Relaxed point defects in MoO3 (Pnma)

Each is one defect in a periodic cell, named by the atoms that it adds and removes. Nearby atoms may have rearranged, and its site needn't be the most stable one. Unless it was free, the lattice is the bulk crystal's, which may come from another functional.

One interstitial H atom (HMo32O96, atomic moments summing to 0.9 μB), loosely relaxed in r2SCAN+rVV10:
129
Lattice="0 7.3546 -7.8132 0 -7.3546 -7.8132 -13.7656 0 0" pbc="T T T"
Mo -5.433 0.916 -13.972
O -3.776 0.907 -13.802
O -5.966 -0.923 -13.664
O -1.25 -0.884 -13.733
O -7.797 0.915 -13.669
O -12.717 1.046 -13.667
H -13.55 1.602 -13.678
O -9.979 -0.944 -13.541
Mo -8.325 -0.927 -13.367
Mo -1.46 -0.919 -12.005
Mo -1.473 2.766 -11.962
O -3.132 2.777 -11.874
O -5.655 -2.765 -11.791
O -3.117 -0.921 -11.827
O -5.655 0.919 -11.792
O -0.932 -2.755 -11.725
O -12.875 -0.91 -11.747
O -10.68 0.899 -11.682
O -0.942 0.922 -11.661
O -12.878 2.754 -11.672
O -10.655 -2.752 -11.568
O -8.102 -0.926 -11.641
O -8.1 2.759 -11.642
Mo -12.327 0.912 -11.457
Mo -12.314 -2.754 -11.424
Mo -5.43 -2.762 -10.065
Mo -5.432 0.919 -10.066
Mo -5.431 4.594 -10.065
O -3.773 -2.771 -9.897
O -3.774 0.933 -9.897
O -3.774 4.584 -9.899
O -5.968 -4.598 -9.757
O -1.257 -4.563 -9.824
O -7.801 -2.762 -9.763
O -5.958 -0.923 -9.764
O -1.225 -0.945 -9.819
O -7.784 0.915 -9.771
O -5.967 2.756 -9.758
O -1.257 2.775 -9.825
O -7.799 4.592 -9.764
O -12.55 -2.706 -9.686
O -12.494 0.895 -9.703
O -12.547 4.589 -9.671
O -9.981 -4.628 -9.627
O -9.983 -0.898 -9.63
O -9.982 2.728 -9.635
Mo -8.323 -4.602 -9.462
Mo -8.326 -0.921 -9.463
Mo -8.326 2.75 -9.463
Mo -1.454 -4.587 -8.098
Mo -1.451 -0.923 -8.095
Mo -1.456 2.759 -8.088
Mo -1.455 6.431 -8.095
Mo -12.277 -6.446 -7.851
O -5.658 -6.442 -7.884
O -3.107 -4.59 -7.894
O -5.653 -2.758 -7.886
O -3.109 -0.92 -7.933
O -5.656 0.913 -7.886
O -3.11 2.758 -7.908
O -5.653 4.596 -7.885
O -3.114 6.431 -7.946
O -0.921 -6.433 -7.847
O -12.856 -4.577 -7.838
O -0.929 -2.759 -7.758
O -12.866 -0.914 -7.773
O -0.921 0.92 -7.819
O -12.865 2.743 -7.804
O -0.929 4.592 -7.773
O -12.848 6.419 -7.763
O -8.098 -4.604 -7.736
O -10.655 -2.76 -7.688
O -8.098 -0.918 -7.738
O -10.654 0.917 -7.673
O -8.103 2.751 -7.737
O -10.651 4.587 -7.683
O -8.097 6.436 -7.738
O -10.637 -6.47 -7.644
Mo -12.309 0.917 -7.56
Mo -12.312 -2.764 -7.517
Mo -12.308 4.59 -7.516
Mo -5.431 -2.758 -6.16
Mo -5.431 0.916 -6.16
Mo -5.432 4.595 -6.159
O -3.775 -2.744 -5.986
O -3.775 0.911 -5.993
O -3.775 4.601 -5.988
O -1.155 -4.675 -5.888
O -5.959 -4.599 -5.857
O -7.785 -2.761 -5.865
O -5.967 -0.921 -5.851
O -1.227 -0.894 -5.907
O -7.794 0.916 -5.857
O -1.212 2.734 -5.918
O -5.961 2.755 -5.857
O -7.785 4.592 -5.864
O -12.529 -2.778 -5.774
O -12.534 0.929 -5.774
O -12.529 4.562 -5.775
O -9.978 -4.584 -5.728
O -9.979 -0.932 -5.728
O -9.979 2.762 -5.725
Mo -8.324 -4.599 -5.555
Mo -8.322 -0.926 -5.556
Mo -8.323 2.756 -5.555
Mo -1.45 -0.904 -4.182
Mo -1.449 2.757 -4.193
O -5.657 -2.763 -3.977
O -3.107 -0.897 -4.013
O -5.651 0.919 -3.978
O -3.108 2.747 -4.043
O -0.945 -2.762 -3.903
O -12.858 -0.939 -3.872
O -0.909 0.925 -3.867
O -8.099 -0.926 -3.83
Mo -12.268 0.918 -3.786
O -10.616 0.911 -3.829
O -12.854 2.773 -3.844
O -8.099 2.759 -3.83
O -10.656 -2.758 -3.749
Mo -12.314 -2.757 -3.601
Mo -5.432 0.919 -2.252
O -3.776 0.931 -2.075
O -5.961 -0.923 -1.951
O -1.216 -0.945 -2.007
O -7.784 0.915 -1.957
O -12.473 0.899 -1.888
O -9.979 -0.902 -1.817
Mo -8.322 -0.923 -1.65

One interstitial H atom (HMo64O192, charge +1), loosely relaxed in r2SCAN+rVV10:
257
Lattice="0 0 -15.6263 13.7656 0 -7.8132 0 -14.7093 -7.8132" pbc="T T T"
Mo 12.292 -11.941 -27.593
O 10.635 -11.925 -27.516
O 8.106 -13.789 -27.422
O 12.834 -10.118 -27.353
O 12.844 -13.786 -27.304
Mo 8.331 -13.789 -25.698
Mo 8.326 -10.111 -25.697
O 9.99 -13.779 -25.535
O 12.519 -11.946 -25.473
O 9.985 -10.117 -25.531
O 12.545 -8.285 -25.47
O 5.978 -13.79 -25.392
O 7.794 -11.951 -25.391
Mo 12.312 -11.951 -23.731
Mo 12.318 -8.275 -23.742
Mo 12.318 -4.595 -23.738
O 10.659 -11.954 -23.561
O 10.663 -8.277 -23.58
O 10.663 -4.594 -23.578
O 8.108 -13.79 -23.518
O 8.106 -10.113 -23.517
O 8.106 -6.435 -23.517
Mo 1.471 -13.797 -23.362
O 12.858 -13.786 -23.447
O 5.666 -11.955 -23.361
O 12.854 -10.12 -23.433
O 12.853 -6.437 -23.442
O 12.86 -2.749 -23.423
O 3.117 -13.83 -23.221
Mo 8.329 -13.791 -21.792
Mo 8.329 -10.112 -21.791
Mo 8.33 -6.436 -21.791
Mo 8.329 -2.76 -21.791
O 9.987 -13.792 -21.624
O 12.546 -11.961 -21.564
O 9.987 -10.113 -21.625
O 12.545 -8.277 -21.562
O 9.988 -6.438 -21.626
O 12.547 -4.602 -21.562
O 9.987 -2.758 -21.624
O 12.533 -0.884 -21.559
O 5.967 -13.791 -21.484
O 1.017 -13.65 -21.472
H 0.153 -13.142 -21.471
O 7.795 -11.952 -21.485
O 5.974 -10.112 -21.486
O 7.797 -8.274 -21.484
O 5.97 -6.436 -21.483
O 7.798 -4.598 -21.483
O 3.785 -11.941 -21.356
O 1.23 -10.151 -21.411
O 3.78 -8.276 -21.342
Mo 5.442 -11.949 -21.177
Mo 5.438 -8.274 -21.176
Mo 12.313 -11.951 -19.836
Mo 12.321 -8.276 -19.836
Mo 12.317 -4.602 -19.836
Mo 12.306 -0.923 -19.827
O 10.658 -11.953 -19.677
O 10.666 -8.279 -19.669
O 10.661 -4.602 -19.674
O 10.651 -0.924 -19.665
O 8.108 -13.789 -19.611
O 8.106 -10.114 -19.611
O 8.108 -6.436 -19.61
O 8.107 -2.759 -19.61
O 3.078 -13.799 -19.476
O 12.859 -13.786 -19.517
O 0.906 -11.953 -19.491
O 5.656 -11.952 -19.451
O 12.861 -10.119 -19.535
O 0.912 -8.281 -19.542
O 5.661 -8.276 -19.451
O 12.855 -6.438 -19.525
O 5.663 -4.597 -19.451
O 12.848 -2.753 -19.541
O 3.107 -10.115 -19.383
O 3.107 -6.444 -19.389
Mo 1.435 -13.794 -19.215
Mo 1.452 -10.114 -19.217
Mo 1.452 -6.445 -19.223
Mo 8.329 -13.789 -17.885
Mo 8.328 -10.113 -17.885
Mo 8.331 -6.437 -17.885
Mo 8.331 -2.76 -17.884
O 9.986 -13.783 -17.714
O 9.986 -10.118 -17.717
O 9.988 -6.438 -17.718
O 12.545 -4.588 -17.656
O 9.989 -2.761 -17.719
O 12.544 -0.927 -17.654
O 5.974 -13.79 -17.579
O 7.793 -11.951 -17.577
O 12.521 -11.938 -17.65
O 5.967 -10.115 -17.577
O 7.796 -8.275 -17.577
O 12.552 -8.291 -17.649
O 5.971 -6.437 -17.578
O 7.797 -4.598 -17.577
O 5.968 -2.758 -17.578
O 7.8 -0.919 -17.578
O 1.278 -13.807 -17.486
O 1.225 -10.104 -17.492
O 1.226 -6.449 -17.497
O 1.224 -2.73 -17.494
O 3.778 -11.968 -17.443
O 3.78 -8.275 -17.434
O 3.781 -4.603 -17.438
O 3.784 -0.896 -17.436
Mo 5.436 -11.953 -17.271
Mo 5.438 -8.275 -17.269
Mo 5.439 -4.601 -17.27
Mo 5.446 -0.921 -17.272
Mo 12.306 -11.943 -15.924
Mo 12.322 -8.274 -15.924
Mo 12.319 -4.595 -15.93
Mo 12.317 -0.921 -15.927
O 10.666 -8.276 -15.764
O 10.664 -4.596 -15.764
O 10.661 -0.918 -15.765
O 8.106 -13.789 -15.703
O 12.852 -13.789 -15.655
O 10.654 -11.942 -15.735
O 8.106 -10.112 -15.703
O 8.107 -6.436 -15.704
O 8.108 -2.758 -15.704
O 0.919 -11.96 -15.629
O 12.857 -10.123 -15.594
O 0.916 -8.281 -15.614
O 12.856 -6.436 -15.627
O 0.922 -4.602 -15.632
O 12.856 -2.755 -15.616
O 0.952 -0.9 -15.604
O 3.111 -13.789 -15.461
O 5.656 -11.952 -15.545
O 3.108 -10.117 -15.482
O 5.661 -8.275 -15.543
O 3.108 -6.442 -15.479
O 5.661 -4.598 -15.545
O 3.114 -2.783 -15.488
O 5.664 -0.919 -15.548
Mo 1.455 -13.789 -15.318
Mo 1.453 -10.118 -15.315
Mo 1.453 -6.448 -15.315
Mo 1.459 -2.789 -15.322
Mo 8.327 -13.791 -13.978
Mo 8.328 -10.109 -13.978
Mo 8.33 -6.434 -13.979
Mo 8.331 -2.759 -13.979
O 9.985 -13.795 -13.81
O 9.986 -10.104 -13.811
O 9.988 -6.434 -13.813
O 9.989 -2.756 -13.812
O 5.97 -13.789 -13.67
O 7.797 -11.95 -13.671
O 12.626 -12.042 -13.712
O 5.972 -10.112 -13.671
O 7.796 -8.272 -13.67
O 12.543 -8.267 -13.743
O 5.97 -6.435 -13.67
O 7.798 -4.596 -13.671
O 12.548 -4.594 -13.746
O 5.974 -2.76 -13.673
O 7.795 -0.92 -13.671
O 12.543 -0.905 -13.744
O 1.221 -13.782 -13.576
O 1.229 -10.13 -13.587
O 1.225 -6.431 -13.59
O 1.227 -2.755 -13.601
O 3.783 -11.947 -13.53
O 3.78 -8.274 -13.528
O 3.781 -4.595 -13.528
O 3.784 -0.936 -13.537
Mo 5.441 -11.948 -13.365
Mo 5.438 -8.272 -13.363
Mo 5.439 -4.597 -13.362
Mo 5.442 -0.924 -13.362
Mo 12.312 -8.258 -12.019
Mo 12.321 -4.588 -12.021
Mo 12.313 -0.914 -12.019
O 10.657 -8.259 -11.857
O 10.665 -4.59 -11.858
O 10.658 -0.915 -11.854
O 8.104 -10.111 -11.796
O 8.107 -6.434 -11.796
O 8.106 -2.757 -11.798
O 0.927 -11.962 -11.706
O 0.923 -8.271 -11.719
O 12.854 -6.429 -11.709
O 0.915 -4.588 -11.714
O 12.862 -2.749 -11.718
O 0.908 -0.908 -11.744
O 3.115 -13.787 -11.623
O 5.659 -11.952 -11.638
O 3.111 -10.107 -11.572
O 5.661 -8.274 -11.637
O 3.107 -6.427 -11.574
O 5.661 -4.595 -11.637
O 3.099 -2.751 -11.575
O 5.659 -0.92 -11.637
Mo 1.462 -13.788 -11.483
Mo 1.455 -10.097 -11.414
Mo 1.452 -6.426 -11.407
Mo 1.444 -2.751 -11.408
Mo 8.328 -6.433 -10.071
Mo 8.328 -2.758 -10.073
O 9.986 -6.432 -9.903
O 9.986 -2.76 -9.906
O 5.963 -10.113 -9.764
O 7.794 -8.273 -9.764
O 5.969 -6.433 -9.764
O 7.795 -4.595 -9.764
O 12.547 -4.583 -9.837
O 5.968 -2.756 -9.763
O 7.796 -0.919 -9.764
O 12.543 -0.925 -9.833
O 1.27 -13.792 -9.69
O 1.224 -10.112 -9.688
O 1.226 -6.433 -9.682
O 1.22 -2.736 -9.684
O 3.78 -11.982 -9.616
O 3.779 -8.266 -9.624
O 3.779 -4.591 -9.622
O 3.78 -0.904 -9.628
Mo 5.443 -11.951 -9.458
Mo 5.437 -8.27 -9.457
Mo 5.436 -4.595 -9.456
Mo 5.438 -0.918 -9.457
Mo 12.295 -0.924 -8.109
O 10.641 -0.926 -7.959
O 0.946 -11.959 -7.857
O 8.107 -2.758 -7.89
O 0.922 -8.275 -7.801
O 0.918 -4.59 -7.81
O 0.917 -0.91 -7.798
O 3.116 -10.095 -7.677
O 5.66 -8.273 -7.732
O 3.107 -6.428 -7.665
O 5.659 -4.596 -7.731
O 3.105 -2.753 -7.669
O 5.658 -0.918 -7.732
Mo 1.461 -10.098 -7.51
Mo 1.452 -6.426 -7.501
Mo 1.45 -2.755 -7.498
O 5.972 -2.759 -5.858
O 7.795 -0.92 -5.857
O 1.224 -6.427 -5.775
O 1.23 -2.748 -5.769
O 3.78 -4.594 -5.713
O 3.783 -0.922 -5.716
Mo 5.442 -0.922 -5.552
Mo 5.439 -4.598 -5.549
O 0.924 -4.594 -3.891
O 0.929 -0.904 -3.902
O 3.109 -2.761 -3.756
O 5.662 -0.919 -3.826
Mo 1.453 -2.767 -3.596

One interstitial H atom (HMo32O96, charge +1), loosely relaxed in HSE06:
129
Lattice="0 7.3546 -7.8132 0 -7.3546 -7.8132 -13.7656 0 0" pbc="T T T"
Mo -5.469 0.916 -13.998
O -3.832 0.913 -13.818
O -5.984 -0.922 -13.68
O -1.221 -0.882 -13.739
O -7.781 0.916 -13.651
O -12.757 1.06 -13.671
H -13.626 1.558 -13.664
O -9.923 -0.938 -13.532
Mo -8.287 -0.925 -13.34
Mo -1.425 -0.922 -12.031
Mo -1.439 2.772 -11.979
O -3.055 -0.927 -11.855
O -3.072 2.79 -11.894
O -5.669 -2.765 -11.794
O -5.665 0.921 -11.794
O -0.898 -2.759 -11.746
O -12.864 -0.912 -11.737
O -10.743 0.91 -11.661
O -0.907 0.924 -11.676
O -12.865 2.761 -11.655
O -10.715 -2.747 -11.563
O -8.099 -0.926 -11.638
O -8.098 2.761 -11.64
Mo -12.347 -2.745 -11.395
Mo -12.359 0.913 -11.382
Mo -5.468 -2.76 -10.093
Mo -5.47 0.918 -10.092
Mo -5.471 4.593 -10.093
O -3.832 -2.766 -9.916
O -3.832 0.929 -9.911
O -3.834 4.585 -9.918
O -5.985 -4.598 -9.775
O -1.242 -4.569 -9.833
O -5.981 -0.922 -9.783
O -1.203 -0.947 -9.827
O -7.774 0.917 -9.754
O -5.988 2.756 -9.775
O -1.232 2.775 -9.836
O -7.79 -2.761 -9.744
O -12.557 -2.737 -9.694
O -12.486 0.888 -9.675
O -12.554 4.633 -9.682
O -7.79 4.595 -9.745
O -9.929 -4.635 -9.611
O -9.93 -0.901 -9.617
O -9.931 2.731 -9.623
Mo -8.288 -4.601 -9.436
Mo -8.293 -0.919 -9.436
Mo -8.294 2.752 -9.436
Mo -1.431 -4.588 -8.13
Mo -1.416 -0.926 -8.124
Mo -1.422 2.757 -8.12
Mo -1.437 6.427 -8.126
O -3.047 -0.923 -7.958
O -3.068 6.425 -7.969
O -5.668 -6.442 -7.886
O -0.902 -6.436 -7.86
O -12.829 -4.608 -7.854
O -3.057 -4.588 -7.924
O -5.664 -2.756 -7.889
O -5.669 0.913 -7.889
O -3.051 2.755 -7.941
O -5.664 4.597 -7.889
O -0.895 -2.769 -7.782
O -12.856 -0.918 -7.774
O -0.894 0.92 -7.837
O -12.847 2.743 -7.815
O -0.893 4.596 -7.801
O -12.826 6.455 -7.78
Mo -12.324 -6.45 -7.722
O -8.09 -4.606 -7.736
O -10.709 -2.749 -7.668
O -8.097 -0.916 -7.734
O -8.102 2.751 -7.734
O -10.703 4.578 -7.669
O -8.088 6.44 -7.737
O -10.704 -6.484 -7.583
O -10.708 0.908 -7.633
Mo -12.339 -2.757 -7.484
Mo -12.338 0.91 -7.477
Mo -12.334 4.567 -7.491
Mo -5.47 -2.758 -6.187
Mo -5.468 0.916 -6.188
Mo -5.468 4.594 -6.187
O -3.834 -2.751 -6.001
O -3.832 0.914 -6.012
O -3.832 4.598 -6.003
O -1.129 -4.69 -5.887
O -5.982 -4.599 -5.876
O -5.985 -0.921 -5.868
O -1.214 -0.899 -5.917
O -1.203 2.74 -5.932
O -5.982 2.755 -5.877
O -12.54 -2.789 -5.78
O -7.776 -2.759 -5.848
O -12.556 0.933 -5.759
O -7.781 0.918 -5.837
O -12.541 4.576 -5.791
O -7.774 4.594 -5.848
O -9.923 -4.591 -5.72
O -9.927 -0.926 -5.708
O -9.926 2.76 -5.706
Mo -8.287 -4.598 -5.528
Mo -8.289 -0.923 -5.528
Mo -8.288 2.757 -5.528
Mo -1.431 -0.904 -4.216
Mo -1.427 2.757 -4.228
O -3.059 2.759 -4.069
O -5.673 -2.765 -3.98
O -3.061 -0.91 -4.046
O -5.658 0.921 -3.981
O -0.911 -2.758 -3.922
O -12.846 -0.9 -3.898
O -0.903 0.925 -3.888
O -12.847 2.743 -3.874
O -8.095 -0.925 -3.826
O -10.706 0.923 -3.801
O -8.094 2.76 -3.826
O -10.711 -2.77 -3.74
Mo -12.341 -2.762 -3.572
Mo -12.331 0.921 -3.643
Mo -5.467 0.919 -2.279
O -3.831 0.927 -2.09
O -5.981 -0.923 -1.97
O -1.207 -0.94 -2.015
O -12.5 0.912 -1.866
O -7.77 0.917 -1.941
O -9.926 -0.89 -1.8
Mo -8.286 -0.92 -1.624

One interstitial H atom (HMo32O96, atomic moments summing to 0.9 μB), loosely relaxed in HSE06:
129
Lattice="0 7.3546 -7.8132 0 -7.3546 -7.8132 -13.7656 0 0" pbc="T T T"
Mo -5.466 0.915 -13.996
O -3.832 0.909 -13.818
O -5.981 -0.923 -13.68
O -1.245 -0.885 -13.735
O -7.781 0.916 -13.654
O -12.718 1.045 -13.672
H -13.53 1.596 -13.681
O -9.922 -0.939 -13.534
Mo -8.29 -0.925 -13.344
Mo -1.43 -0.918 -12.03
Mo -1.444 2.766 -11.987
O -3.084 2.779 -11.884
O -5.667 -2.766 -11.793
O -3.065 -0.924 -11.842
O -5.664 0.919 -11.793
O -0.918 -2.752 -11.74
O -12.889 -0.911 -11.739
O -10.738 0.902 -11.668
O -0.934 0.924 -11.676
O -12.892 2.755 -11.667
O -10.717 -2.753 -11.553
O -8.098 -0.927 -11.641
O -8.093 2.759 -11.642
Mo -12.354 -2.751 -11.385
Mo -12.363 0.912 -11.429
Mo -5.465 -2.762 -10.09
Mo -5.467 0.917 -10.09
Mo -5.466 4.592 -10.09
O -3.83 -2.77 -9.913
O -3.832 0.929 -9.908
O -3.831 4.586 -9.914
O -5.983 -4.599 -9.774
O -1.246 -4.561 -9.824
O -5.976 -0.923 -9.782
O -1.219 -0.944 -9.82
O -7.773 0.916 -9.757
O -5.983 2.755 -9.774
O -1.252 2.776 -9.827
O -7.786 -2.761 -9.747
O -12.562 -2.701 -9.678
O -12.51 0.894 -9.708
O -12.558 4.585 -9.664
O -7.785 4.593 -9.748
O -9.924 -4.619 -9.619
O -9.928 -0.902 -9.617
O -9.928 2.731 -9.627
Mo -8.287 -4.6 -9.44
Mo -8.294 -0.92 -9.441
Mo -8.294 2.751 -9.441
Mo -1.419 -4.587 -8.121
Mo -1.419 -0.923 -8.119
Mo -1.424 2.759 -8.114
Mo -1.42 6.431 -8.116
O -3.057 6.432 -7.959
O -5.667 -6.443 -7.886
O -0.906 -6.433 -7.865
O -3.051 -4.592 -7.912
O -5.66 -2.758 -7.888
O -3.055 -0.917 -7.946
O -5.667 0.912 -7.887
O -3.057 2.753 -7.924
O -5.661 4.596 -7.887
Mo -12.297 -6.448 -7.838
O -12.862 -4.57 -7.828
O -0.914 -2.757 -7.773
O -12.875 -0.909 -7.768
O -0.907 0.921 -7.833
O -12.87 2.739 -7.8
O -0.913 4.589 -7.788
O -12.857 6.412 -7.756
O -10.675 -6.472 -7.651
O -8.091 -4.605 -7.737
O -10.713 -2.755 -7.668
O -8.091 -0.917 -7.738
O -10.718 0.915 -7.664
O -8.099 2.75 -7.738
O -10.708 4.59 -7.664
O -8.086 6.436 -7.738
Mo -12.347 -2.763 -7.481
Mo -12.351 0.917 -7.511
Mo -12.342 4.589 -7.481
Mo -5.467 -2.759 -6.184
Mo -5.466 0.915 -6.184
Mo -5.466 4.595 -6.184
O -3.833 -2.746 -5.997
O -3.831 0.911 -6.007
O -3.832 4.599 -5.999
O -1.158 -4.669 -5.888
O -5.975 -4.6 -5.876
O -7.773 -2.761 -5.851
O -5.983 -0.922 -5.867
O -1.217 -0.895 -5.909
O -1.2 2.735 -5.921
O -5.978 2.754 -5.876
O -7.773 4.592 -5.85
O -12.541 -2.776 -5.772
O -12.544 0.93 -5.773
O -7.78 0.917 -5.84
O -12.539 4.562 -5.774
O -9.923 -4.587 -5.716
O -9.922 -0.929 -5.718
O -9.923 2.76 -5.712
Mo -8.291 -4.599 -5.532
Mo -8.288 -0.925 -5.534
Mo -8.288 2.757 -5.533
Mo -1.411 -0.905 -4.206
Mo -1.409 2.756 -4.218
O -3.045 2.749 -4.055
O -5.669 -2.764 -3.979
O -3.046 -0.902 -4.026
O -5.656 0.92 -3.979
O -0.931 -2.764 -3.914
O -12.87 -0.953 -3.86
O -0.892 0.924 -3.882
O -8.094 -0.926 -3.83
O -10.66 0.915 -3.807
O -12.868 2.788 -3.831
O -8.09 2.759 -3.83
O -10.717 -2.763 -3.733
Mo -12.29 0.919 -3.741
Mo -12.353 -2.76 -3.562
Mo -5.464 0.919 -2.276
O -3.83 0.929 -2.087
O -5.976 -0.923 -1.969
O -1.204 -0.945 -2.005
O -12.47 0.899 -1.851
O -7.772 0.916 -1.943
O -9.921 -0.909 -1.805
Mo -8.285 -0.924 -1.627

One interstitial F atom (FMo32O96, charge -1), relaxed in r2SCAN+rVV10:
129
Lattice="0 7.3546 -7.8132 0 -7.3546 -7.8132 -13.7656 0 0" pbc="T T T"
Mo -5.386 0.912 -13.968
O -1.274 -0.935 -13.755
O -3.732 0.876 -13.807
O -5.933 -0.923 -13.659
O -12.57 0.947 -13.648
O -7.749 0.919 -13.644
O -9.949 -0.939 -13.448
Mo -8.291 -0.923 -13.348
Mo -1.48 -0.925 -12.034
Mo -1.474 2.757 -12.046
O -3.139 -0.926 -11.852
O -3.135 2.757 -11.866
O -5.642 -2.771 -11.784
O -12.889 -0.928 -11.757
O -5.604 0.918 -11.784
O -0.953 -2.766 -11.73
O -0.939 0.915 -11.748
O -12.87 2.756 -11.742
O -10.686 -2.776 -11.586
O -8.007 -0.929 -11.63
O -10.697 0.885 -11.591
O -7.838 2.764 -11.576
Mo -12.345 -2.76 -11.435
Mo -12.356 0.911 -11.444
Mo -5.411 -2.763 -10.059
Mo -5.376 0.919 -10.059
Mo -5.376 4.601 -10.057
O -1.406 -4.597 -9.897
O -3.755 -2.78 -9.899
O -1.244 -0.913 -9.871
O -3.721 0.905 -9.899
O -1.237 2.757 -9.872
O -3.721 4.613 -9.895
O -5.925 -0.923 -9.754
O -7.719 0.922 -9.75
O -5.961 -4.595 -9.733
O -7.771 -2.763 -9.73
O -12.566 -2.728 -9.705
O -9.92 -0.86 -9.706
O -12.587 0.902 -9.723
O -9.911 2.756 -9.679
O -5.872 2.759 -9.726
O -12.591 4.61 -9.721
O -7.72 4.597 -9.741
O -9.961 -4.597 -9.644
Mo -8.28 -0.909 -9.456
Mo -8.261 2.758 -9.457
Mo -8.314 -4.596 -9.416
Mo -1.52 -4.598 -8.164
Mo -1.459 -0.928 -8.143
Mo -1.444 2.756 -8.144
Mo -1.457 6.442 -8.142
O -13.165 -4.595 -8.007
O -3.121 -0.882 -7.961
O -3.104 2.755 -7.953
O -3.119 6.401 -7.957
O -5.629 -6.443 -7.878
O -3.179 -4.597 -7.874
O -5.629 -2.747 -7.879
O -5.623 0.911 -7.883
O -5.623 4.607 -7.883
O -10.697 -6.858 -7.752
O -1.018 -6.443 -7.836
O -1.026 -2.753 -7.833
O -10.69 -2.347 -7.759
O -12.958 -0.932 -7.788
O -0.926 0.927 -7.83
O -12.878 2.757 -7.83
O -0.93 4.585 -7.829
O -12.963 6.442 -7.786
O -8.159 -4.601 -7.679
O -8.109 -0.908 -7.72
O -10.727 0.853 -7.703
O -8.079 2.755 -7.725
O -10.728 4.665 -7.704
O -8.11 6.438 -7.72
Mo -12.279 -6.348 -7.551
Mo -12.274 -2.846 -7.554
Mo -12.385 0.878 -7.512
Mo -12.386 4.635 -7.511
F -11.121 -4.602 -7.281
Mo -5.385 -2.747 -6.156
Mo -5.406 0.922 -6.156
Mo -5.405 4.598 -6.157
O -3.731 -2.711 -5.996
O -3.751 0.917 -5.987
O -1.222 2.754 -5.952
O -3.751 4.6 -5.988
O -5.881 -4.594 -5.859
O -1.268 -4.6 -5.948
O -1.274 -0.904 -5.943
O -5.941 2.76 -5.858
O -7.766 4.595 -5.859
O -12.561 -2.789 -5.837
O -7.748 -2.755 -5.84
O -5.933 -0.913 -5.846
O -12.573 0.932 -5.776
O -7.765 0.924 -5.85
O -12.573 4.578 -5.775
O -9.964 2.758 -5.729
O -9.949 -0.902 -5.637
Mo -8.227 -4.594 -5.464
Mo -8.292 -0.914 -5.535
Mo -8.309 2.76 -5.543
O -9.873 -4.593 -5.367
Mo -1.48 -0.915 -4.222
Mo -1.498 2.757 -4.237
O -3.162 2.758 -4.129
O -5.602 -2.754 -3.969
O -3.139 -0.912 -4.039
O -5.641 0.935 -3.971
O -0.94 -2.757 -3.937
O -12.891 -0.915 -3.944
O -0.953 0.925 -3.915
O -12.889 2.755 -3.882
O -10.699 -2.723 -3.771
O -8.008 -0.916 -3.817
O -10.687 0.936 -3.773
O -8.089 2.765 -3.819
Mo -12.358 -2.753 -3.629
Mo -12.346 0.917 -3.62
Mo -5.412 0.928 -2.246
O -1.245 -0.932 -2.057
O -3.755 0.943 -2.086
O -9.92 -0.972 -1.893
O -5.926 -0.911 -1.94
O -12.567 0.884 -1.89
O -7.771 0.928 -1.926
Mo -8.279 -0.926 -1.643
